Relaxed surfaces of NaK7Sn8O12 (R3)

Miller indices refer to the conventional cell with roughly a = 11.8 Å, c = 14.5 Å. A slab's termination, or an adsorbate's site, needn't be the most stable one. Unless it was free, the lattice is the bulk crystal's, which may come from another functional.

A (10-11) slab (14 K, 2 Na, 24 O and 16 Sn atoms), relaxed in r2SCAN with the first 26 atoms held:
56
Lattice="8.2984 0 0 -0.0059 8.2984 0 0 0 30.2258" pbc="T T F"
O 6.239 4.067 11.919
Sn -0.001 4.207 11.913
O 2.064 0.179 11.954
Sn 4.172 4.141 11.99
Sn 4.086 8.2 12.009
Sn 0.019 8.274 11.987
O 0.053 6.235 12.191
O 4.047 4.151 14.05
K 6.162 6.11 13.994
K 2.159 6.264 14.021
K 2.187 1.984 14.142
K 6.16 2.137 14.147
O 4.224 8.207 14.069
O 0.089 2.06 16.078
Sn 4.197 4.099 16.108
Sn 4.149 8.28 16.135
Sn 0.096 0.001 16.219
Sn 0.016 4.126 16.153
O 6.254 4.25 16.161
O 4.145 2.041 16.259
O 2.124 8.014 16.362
K 2.03 2.013 18.145
K 6.31 2.135 18.12
O 0.28 4.355 18.178
O 8.109 8.245 18.246
K 6.281 6.138 18.274
Sn 4.868 3.419 6.833
Sn 3.996 8.142 7.67
Sn 0.095 4.051 7.866
Sn 0.169 0.042 7.962
O 4.316 1.818 7.956
O 6.265 4.066 8.054
O 0.189 2.051 8.157
O 2.206 8.019 8.456
K 2.168 2.065 9.871
K 6.348 2.094 9.883
O 0.347 4.447 9.898
K 6.308 6.039 9.911
O 8.015 8.12 9.975
Na 1.721 6.462 10.246
O 3.95 6.165 11.719
Na 1.948 6.444 18.342
O 3.961 6.17 19.918
O 2.055 0.163 20.226
O 6.257 4.04 20.198
Sn 4.152 4.118 20.157
Sn 8.294 4.227 20.214
Sn 4.111 8.232 20.158
Sn 0.029 8.267 20.282
O 0 6.24 20.619
K 5.871 6.107 22.144
O 4.307 -0.001 22.156
K 5.899 2.123 22.224
O 4.009 4.075 22.162
K 2.4 6.263 22.15
K 2.425 1.969 22.275

A (10-11) slab (14 K, 2 Na, 24 O and 16 Sn atoms), relaxed in r2SCAN with the first 25 atoms held:
56
Lattice="8.2984 0 0 -0.0059 8.2984 0 0 0 30.3991" pbc="T T F"
O 4.041 4.156 12.008
O 4.219 8.213 12.027
K 2.181 1.99 12.101
K 6.154 2.143 12.106
O 0.083 2.066 14.037
Sn 0.01 4.132 14.111
Sn 4.191 4.105 14.066
O 6.249 4.256 14.119
Sn 4.143 8.286 14.093
Sn 0.09 0.007 14.177
O 4.139 2.047 14.218
O 2.118 8.02 14.321
K 2.024 2.019 16.103
K 6.304 2.14 16.078
O 0.274 4.361 16.136
K 6.275 6.143 16.233
O 8.103 8.251 16.205
Na 1.836 6.458 16.418
O 3.932 6.177 17.981
O 2.052 0.191 18.211
O 6.227 4.078 18.175
Sn 4.161 4.153 18.247
Sn 8.286 4.219 18.17
Sn 0.007 8.285 18.244
Sn 4.074 8.211 18.266
K 1.774 2.025 7.886
K 6.596 2.199 7.909
O 8.152 0.079 8.031
K 6.638 6.178 7.974
O 0.287 4.22 8.056
Na 1.636 6.316 8.477
O 3.843 6.153 9.629
O 2.086 0.217 9.924
Sn 4.16 4.146 9.948
O 6.201 4.103 9.867
Sn 0.012 0.047 10.023
Sn 8.284 4.206 10.032
Sn 4.078 8.179 9.963
O 0.025 6.276 10.222
K 6.173 6.135 11.995
K 2.136 6.275 12.036
O 0.038 6.245 18.474
K 6.122 6.069 20.246
O 3.961 4.245 20.293
K 2.168 6.312 20.251
O 4.329 8.126 20.303
K 2.078 2.001 20.423
K 6.187 2.144 20.392
O 4.164 2.048 22.247
O 6.258 4.202 22.172
O 2.014 8.219 22.163
Sn 4.141 4.06 22.348
Sn 4.136 0.037 22.355
O 8.269 2.041 22.49
Sn 0.612 0.37 23.449
Sn 7.566 3.641 23.522

A (01-12) slab (14 K, 2 Na, 24 O and 16 Sn atoms), relaxed in r2SCAN with the first 22 atoms held:
56
Lattice="8.2984 0 0 0 11.7316 0 0 0 27.12" pbc="T T F"
K 6.162 8.782 11.934
Sn 0.019 0 12.046
K 2.03 2.951 11.971
K 6.31 3.054 12.039
Sn 4.197 5.866 12.006
Sn 4.086 11.663 12.01
Sn 0.016 5.853 12.057
K 2.159 8.872 12.062
O 2.058 0.168 12.167
O 6.254 5.935 12.151
O 4.224 10.212 13.47
O 0.28 4.583 13.65
O 6.233 2.94 14.892
Sn 4.167 2.942 14.995
Sn 8.292 3.044 14.987
K 6.281 5.774 14.979
O 2.124 8.453 14.955
Sn 4.149 8.802 14.982
K 2.181 11.627 14.99
K 6.154 0 15.102
Sn 0.09 8.756 15.055
Na 1.842 5.866 15.333
O 0.343 10.577 8.151
K 6.45 11.566 8.795
Sn 4.227 8.823 9.106
Sn 0.05 8.945 9.145
Sn 0.143 2.855 9.178
K 2.13 5.897 9.168
O 6.248 8.774 9.218
O 2.187 2.448 9.311
Sn 4.143 2.691 9.318
K 6.286 6.026 9.297
Na 1.831 11.614 9.448
O 3.948 10.447 10.372
O 4.216 4.321 10.492
O 0.124 4.461 10.519
O 8.02 1.427 10.565
O 3.998 7.309 10.589
O 0.035 10.017 10.999
O 3.936 4.675 15.997
O 3.999 1.501 16.511
O 8.016 7.351 16.46
O 4.143 10.17 16.544
O 0.199 10.317 16.536
O 0.027 4.262 16.622
O 2.05 6.118 17.731
O 6.317 0.08 17.842
Sn 8.287 0.151 17.757
Sn 4.108 5.829 17.811
K 2.13 8.72 17.787
Sn 4.225 0.015 17.886
Sn 0.065 5.878 17.919
K 6.239 8.821 17.868
K 6.116 3.015 17.962
K 2.263 3.146 18.077
O 4.262 4.294 18.972

A (11-20) slab (14 K, 2 Na, 24 O and 16 Sn atoms), relaxed in r2SCAN with the first 22 atoms held:
56
Lattice="8.2984 0 0 0.0117 11.7399 0 0 0 27.2175" pbc="T T F"
K 6.123 8.788 12.049
K 2.018 2.906 12.062
Sn 4.219 5.807 12.085
Sn 8.294 11.724 12.141
O 2.044 0.078 12.223
Na 6.457 3.26 12.153
Sn 8.285 5.843 12.153
K 2.15 8.9 12.153
Sn 4.113 11.673 12.153
O 6.246 5.964 12.321
O 0.19 4.378 13.572
O 4.264 10.255 13.646
O 6.175 2.882 14.741
Sn 8.209 2.983 15.044
Sn 4.15 2.91 15.09
K 6.274 5.768 15.104
O 2.071 8.689 15.094
Sn 4.138 8.792 15.096
K 2.148 11.601 15.07
K 1.994 5.836 15.207
Sn 0.012 8.784 15.197
K 6.151 11.729 15.16
O 4.209 4.49 8.099
K 2.217 5.644 8.96
Sn 4.133 2.933 9.237
K 6.076 5.732 9.165
Sn 4.214 8.752 9.233
K 6.219 0.008 9.319
Sn 0.042 2.906 9.349
O 6.292 8.632 9.279
K 2.114 0.066 9.369
Sn 8.256 8.671 9.368
O 2.044 2.711 9.452
O 0.076 10.294 10.529
O 8.27 4.583 10.553
O 3.974 7.264 10.608
O 4.158 10.33 10.576
O 7.929 1.57 10.932
O 4.384 4.063 11.059
O 8.262 10.483 16.268
O 3.933 1.438 16.479
O 8.242 4.316 16.624
O 4.252 4.436 16.621
O 7.975 7.395 16.721
O 4.413 10.004 16.715
O 6.235 0.332 17.849
Sn 4.088 6.025 17.837
Na 6.565 9.134 17.847
K 2.067 2.897 17.91
K 6.218 2.896 17.884
O 2.114 6.012 17.918
Sn 0.025 5.866 18.026
Sn 4.286 11.686 17.953
Sn 8.251 11.631 18.118
K 1.884 8.889 18.179
O 8.143 9.998 19.145

A (02-21) slab (21 K, 3 Na, 36 O and 24 Sn atoms), relaxed in r2SCAN with the first 32 atoms held:
84
Lattice="11.7316 0 0 -5.8658 10.1694 0 0 0 29.9385" pbc="T T F"
Sn 5.798 6.797 12.509
Sn 3.044 1.688 12.579
Sn 0 6.704 12.57
Sn 8.756 1.648 12.69
K 2.916 5.057 13.646
O 7.284 2.682 13.668
O 10.311 2.437 13.794
K -2.812 4.997 13.817
O 4.346 7.526 13.782
O 2.587 10.099 13.782
K 5.761 10.072 13.844
Na 5.866 0.378 13.927
O 4.28 2.585 13.941
O 0.069 5.107 13.876
Sn -0.013 3.371 14.988
Sn 5.866 3.362 14.981
Sn -2.923 8.454 14.994
Sn 2.936 8.461 14.973
O -1.304 9.359 15.877
K 8.816 1.676 16.081
O -2.925 6.707 16.102
O -4.373 9.401 16.115
K 3.007 1.623 16.23
K -0.091 6.718 16.201
K 5.866 6.893 16.228
O 4.304 9.361 16.229
O 6.033 1.767 16.257
O -1.283 4.074 16.442
Sn 5.798 0.02 17.299
Sn -2.822 5.081 17.368
Sn 5.866 10.097 17.36
Sn 2.89 5.041 17.48
Sn 6.545 3.522 8.013
Sn -3.02 8.542 7.977
K 8.931 1.149 8.77
O 8.281 3.793 8.945
K 3.158 1.699 9.007
O 5.905 1.923 9.043
K -0.219 6.764 9.056
O -1.345 9.194 9.079
O -4.216 9.728 9.109
O -3.408 6.886 9.181
O 4.456 9.293 9.273
Na 5.789 7.418 9.356
Sn 5.894 0.082 10.129
Sn 2.932 5.092 10.212
Sn 0.027 0.047 10.254
Sn 8.439 5.325 10.447
O 4.612 5.968 10.991
O -1.377 5.795 11.23
O 2.918 3.35 11.337
K -2.886 8.611 11.328
O 1.568 6.106 11.376
K 3.074 8.452 11.371
K 5.755 3.334 11.524
K 0.015 3.474 11.534
O 4.628 0.77 11.603
O 6.136 8.571 11.572
O 1.433 6.147 18.405
K -2.919 8.477 18.396
O 4.253 0.712 18.503
O 2.469 3.31 18.482
Na 0.046 3.585 18.515
K 2.997 8.397 18.477
O 4.487 5.778 18.583
O 5.941 8.473 18.668
K 5.754 3.259 18.806
O -1.58 6.009 18.782
Sn 8.846 1.553 19.709
Sn 2.907 1.697 19.76
Sn 0.084 6.606 19.839
Sn 5.728 6.796 19.827
O -1.072 2.379 20.404
O 7.651 2.827 20.56
O 4.151 2.633 20.932
O 0.332 4.847 20.901
K 3.124 4.946 20.939
K 5.628 9.978 20.899
K -2.774 4.869 20.966
O 4.149 7.579 20.968
O 8.678 0.025 21.199
Sn 0.263 3.037 21.721
K 6.094 1.382 21.879
Sn 2.635 8.401 21.994
